Relaxed surfaces of CaFeAsO5 (P212121)

Miller indices refer to the conventional cell with roughly a = 6.0 Å, b = 7.7 Å, c = 9.0 Å. A slab's termination, or an adsorbate's site, needn't be the most stable one. Unless it was free, the lattice is the bulk crystal's, which may come from another functional.

A (010) slab (8 As, 8 Ca, 8 Fe and 40 O atoms), relaxed in r2SCAN+U:
64
Lattice="5.9047 0 0 0 8.9379 0 0 0 31.4098" pbc="T T F"
O 0.066 0.393 7.86
O 4.492 2.747 8.829
As 5.727 1.57 8.991
O 0.117 5.266 9.061
O 1.246 2.453 9.377
Ca 0.093 7.591 9.464
Fe 4.544 4.43 9.861
O 2.332 8.294 9.889
Fe 1.336 4.318 10.088
O 5.196 0.712 10.369
Ca 3.03 1.548 10.629
O 2.997 3.934 10.674
O 4.263 6.44 10.735
As 2.802 7.22 11.091
O 1.478 6.18 11.285
O 5.79 3.884 11.422
O 1.424 1.727 12.5
O 3.011 8.201 12.488
As 0.104 2.76 12.728
O 5.852 8.213 12.927
O 4.512 2.016 12.975
Ca 5.786 5.948 13.106
O 3.523 5.147 13.675
Fe 1.5 8.874 13.706
Fe 4.439 0.072 13.854
O 0.581 3.791 13.961
Ca 2.813 2.99 14.575
O 2.89 0.724 14.666
O 1.585 6.967 14.686
As 3.079 6.189 14.913
O 0.047 0.694 15.13
O 4.386 7.254 15.08
O 4.471 2.785 16.329
O 2.905 5.163 16.28
As 5.779 1.72 16.497
O 1.367 2.498 16.724
O 0.063 5.193 16.744
Ca 0.139 7.459 16.835
O 2.371 8.26 17.449
Fe 4.418 4.541 17.555
O 5.334 0.678 17.735
Fe 1.453 4.405 17.703
Ca 3.071 1.479 18.304
O 4.345 6.485 18.435
O 3.005 3.744 18.483
As 2.848 7.229 18.681
O 5.846 3.732 18.922
O 1.528 6.196 18.91
O 3.067 8.353 19.988
O 1.474 1.711 20.124
As 0.15 2.751 20.319
O 4.594 1.971 20.675
O 5.86 8.403 20.736
Ca 5.827 6.017 20.781
O 3.661 5.181 21.041
Fe 1.616 8.787 21.322
O 0.62 3.825 21.52
Fe 4.313 8.899 21.549
Ca 2.86 3.122 21.946
O 1.707 6.922 22.033
O 2.835 0.797 22.349
As 3.13 6.039 22.419
O 4.365 7.216 22.581
O 2.886 4.862 23.549

A (012) slab (12 As, 12 Ca, 12 Fe and 60 O atoms), relaxed in r2SCAN+U with the first 36 atoms held:
96
Lattice="5.9047 0 0 0 17.6571 0 0 0 27.48" pbc="T T F"
Ca 3.074 16.129 11.524
O 1.522 7.925 11.669
O 5.32 15.225 11.888
Ca 2.83 2.526 12.138
O 4.541 0.626 12.223
O 1.431 0.107 12.262
Fe 4.411 5.912 12.343
Fe 1.459 5.98 12.532
O 4.383 11.785 12.613
Ca 5.783 9.366 12.737
O 1.588 11.265 12.651
O 2.368 14.324 12.987
O 4.474 3.967 13.206
As 3.081 11.082 13.438
Ca 0.122 13.42 13.35
O 3.009 6.323 13.511
O 1.364 4.186 13.678
O 5.85 6.731 13.712
O 3.537 9.489 13.703
O 2.895 1.521 14.17
As 5.776 3.589 14.222
Fe 4.446 0.499 14.348
O 3.007 16.562 14.3
Fe 1.494 0.301 14.381
O 0.054 1.896 14.429
As 2.824 14.869 14.507
O 5.848 16.937 14.559
O 0.585 8.969 15.026
O 2.898 11.727 15.017
O 4.316 14.271 15.05
O 0.057 12.135 15.218
As 0.129 7.376 15.291
Ca 3.074 5.038 15.378
O 1.522 14.491 15.523
O 5.32 4.134 15.742
Ca 2.83 9.092 15.992
O 0.109 16.95 7.353
Fe 4.62 16.969 8.499
Fe 1.338 16.945 8.67
O 1.579 4.95 8.753
O 4.429 5.477 8.816
O 2.98 17.616 8.762
O 2.387 7.775 9.18
O 4.546 15.245 9.364
As 3.063 4.777 9.503
Ca 0.203 7.005 9.594
Ca 5.802 3.778 9.697
O 5.871 0.206 9.844
O 3.525 3.165 9.826
O 1.384 15.411 9.895
O 2.964 12.449 10.005
As 5.803 14.711 10.384
O 0.014 10.433 10.455
O 0.068 13.024 10.466
Fe 1.573 11.44 10.627
Fe 4.447 11.585 10.595
As 2.856 8.322 10.672
O 3.034 10.021 10.664
O 2.877 5.318 11.142
O 4.377 7.759 11.218
O 0.608 2.393 11.271
O 0.056 5.486 11.275
As 0.128 0.807 11.471
O 4.515 7.13 16.003
O 1.428 6.662 16.086
Fe 4.425 12.485 16.244
O 1.609 0.175 16.449
Fe 1.422 12.526 16.449
O 4.414 0.639 16.476
O 2.272 3.315 16.582
Ca 5.783 15.937 16.574
O 4.455 10.552 16.949
O 3.512 15.899 17.158
As 3.092 17.555 17.29
Ca 0.141 2.45 17.409
O 2.994 12.952 17.365
O 1.348 10.766 17.523
O 5.824 13.297 17.543
O 3.008 5.44 18.002
O 0.015 8.456 17.973
As 5.728 10.133 18.032
Fe 1.532 6.787 18.15
Fe 4.447 6.916 18.092
As 2.797 3.643 18.183
O 2.937 8.047 18.178
O 4.291 3.072 18.552
O 5.902 6.074 18.742
O 0.484 15.532 18.832
O 2.878 0.073 18.921
O 1.488 3.274 19.112
Ca 3.125 11.777 19.248
As 0.071 13.924 19.171
Ca 2.809 15.365 19.275
O 5.23 10.771 19.481
O 1.447 13.3 19.9
O 4.459 13.762 19.866

A (011) slab (8 As, 8 Ca, 8 Fe and 40 O atoms), relaxed in r2SCAN+U with the first 24 atoms held:
64
Lattice="5.9047 0 0 0 11.7413 0 0 0 28.5113" pbc="T T F"
O 0.054 10.032 11.909
O 1.364 0.701 11.952
As 5.776 11.699 12.27
O 3.009 2.773 12.495
O 5.85 3.093 12.819
Ca 5.783 5.902 12.763
O 1.588 7.724 13.306
O 4.383 8.227 13.44
O 3.537 5.701 13.716
Ca 3.074 0.947 13.838
O 5.32 11.715 13.885
As 3.081 7.293 13.989
As 0.129 3.184 14.523
O 2.368 10.503 14.627
Ca 0.122 9.53 14.673
O 0.585 4.776 14.795
O 1.431 2.249 15.071
O 4.541 2.753 15.205
Ca 2.83 4.575 15.748
O 2.898 7.384 15.692
O 0.057 7.704 16.016
As 2.824 10.519 16.241
O 3.007 0.445 16.602
O 4.316 9.776 16.559
O 1.691 2.704 7.388
O 4.386 3.318 7.662
O 3.447 0.658 8.09
As 3.148 2.307 8.052
Ca 0.372 4.091 8.4
O 2.249 5.519 8.925
O 2.888 2.491 9.895
Ca 2.772 0.052 10.064
O 0.071 2.771 10.244
As 2.789 5.591 10.471
O 4.302 4.914 10.856
O 3.005 7.237 10.993
O 5.897 7.658 10.982
O 2.939 9.736 11.043
Fe 4.368 2.896 11.16
O 4.486 0.632 11.443
Fe 1.486 2.915 11.427
Fe 1.548 8.519 11.44
Fe 4.423 8.66 11.447
O 1.564 4.959 11.48
O 4.517 5.518 17.031
Fe 1.471 1.817 17.065
Fe 4.5 1.957 17.072
Fe 4.439 7.562 17.085
O 1.534 9.845 17.069
Fe 1.416 7.581 17.351
O 5.891 0.741 17.469
O 2.945 2.819 17.53
O 0.053 3.24 17.518
O 1.35 5.563 17.656
As 5.741 4.886 18.04
O 3.023 7.706 18.267
Ca 5.725 10.425 18.447
O 5.84 7.987 18.617
O 5.201 4.958 19.586
Ca 3.325 6.387 20.111
O 0.495 9.819 20.421
As 0.196 8.17 20.459
O 1.434 7.159 20.849
O 4.643 7.773 21.123

A (120) slab (16 As, 16 Ca, 16 Fe and 80 O atoms), relaxed in r2SCAN+U:
128
Lattice="8.9379 0 0 0 14.0511 0 0 0 27.7079" pbc="T T F"
O 5.253 11.998 7.692
O 8.239 5.492 7.766
O 0.609 1.318 7.989
O 6.156 3.529 8.039
Fe 4.445 13.731 7.951
O 2.03 6.972 8.161
O 5.269 1.203 8.466
O 2.623 13.441 8.545
O 3.912 9.091 8.554
O 7.08 10.17 8.623
As 7.219 4.641 8.749
Fe 4.495 2.834 8.925
Ca 7.484 1.476 9.033
Ca 1.27 4.981 8.999
Ca 6.035 8.034 9.017
As 6.266 11.626 8.996
As 1.71 0.738 9.075
O 3.601 4.456 9.083
O 0.698 11.229 9.095
As 2.777 8.004 9.18
O 8.282 8.043 9.257
Fe 8.863 9.613 9.341
O 7.34 12.877 9.408
Ca 3.025 11.133 9.452
O 2.73 1.936 9.697
O 8.196 3.665 9.741
O 6.283 5.74 9.725
O 1.714 9.062 10.06
O 3.744 7.14 10.334
O 5.25 11.43 10.332
O 0.749 0.123 10.382
Fe 4.458 5.185 10.61
Fe 0.045 12.284 10.554
O 5.153 3.199 10.852
O 0.726 6.124 11.039
O 8.32 10.278 11.155
O 6.149 8.432 11.286
O 6.947 1.243 11.479
O 1.932 11.791 11.493
O 3.789 13.929 11.658
O 2.807 4.54 11.788
Ca 7.444 6.125 12.044
As 6.165 2.614 12.115
Ca 5.927 12.895 12.081
O 8.17 12.934 12.101
Ca 2.956 2.182 12.183
O 0.687 2.299 12.244
O 5.18 5.986 12.165
Fe 4.375 7.665 12.23
As 7.229 9.397 12.164
Fe 8.858 0.608 12.282
As 1.734 5.727 12.315
O 3.729 9.434 12.375
As 2.723 12.93 12.478
Ca 1.466 9.367 12.607
O 7.212 3.794 12.731
O 8.245 8.309 12.926
O 2.499 7.094 12.982
O 6.439 10.528 13.144
O 1.646 13.946 13.295
O 5.102 2.293 13.369
O 0.662 5.127 13.52
O 3.719 12.05 13.563
Fe 0.043 3.185 13.751
Fe 4.512 10.059 13.957
O 8.188 1.194 14.145
O 5.131 8.117 14.187
O 0.633 10.951 14.339
O 6.115 13.349 14.413
O 1.97 2.716 14.564
O 6.968 6.15 14.726
O 3.776 4.934 14.782
O 2.743 9.45 14.977
Ca 5.935 3.877 15.101
As 7.192 0.313 15.23
O 8.198 3.81 15.333
As 6.203 7.517 15.393
Fe 4.389 12.636 15.426
As 2.76 3.847 15.544
Fe 8.844 5.578 15.478
O 0.711 7.258 15.543
O 5.156 10.944 15.464
Ca 7.425 11.061 15.525
Ca 1.458 0.349 15.627
O 3.701 0.309 15.607
As 1.696 10.629 15.593
Ca 2.975 7.118 15.664
O 7.276 8.704 15.92
O 8.258 13.366 16.05
O 6.401 1.452 16.214
O 2.478 12.001 16.229
O 1.68 4.812 16.422
O 3.851 2.965 16.552
O 5.195 7.12 16.669
O 0.684 10.045 16.856
Fe 8.927 8.058 17.098
Fe 4.514 0.959 17.154
O 5.218 13.12 17.325
O 0.781 1.814 17.376
O 8.213 6.103 17.374
O 6.183 4.182 17.648
O 1.814 7.504 17.983
O 3.727 9.579 17.967
O 7.199 11.307 18.011
O 2.871 0.366 18.3
Ca 7.494 2.111 18.256
Fe 4.394 3.631 18.367
O 3.813 5.201 18.45
As 7.246 5.239 18.528
O 5.167 2.015 18.613
O 8.07 8.787 18.625
As 6.179 12.505 18.632
As 1.797 1.618 18.712
Ca 1.566 5.21 18.69
Ca 5.739 8.263 18.708
Ca 3.015 11.767 18.675
Fe 0.026 10.41 18.783
As 2.75 8.603 18.959
O 2.611 3.074 19.085
O 8.381 4.152 19.153
O 0.8 12.041 19.242
O 7.092 13.854 19.163
O 6.499 6.271 19.547
O 1.687 9.714 19.669
O 5.078 11.926 19.719
Fe 8.914 13.564 19.757
O 3.77 7.752 19.942
O 0.784 1.246 20.016
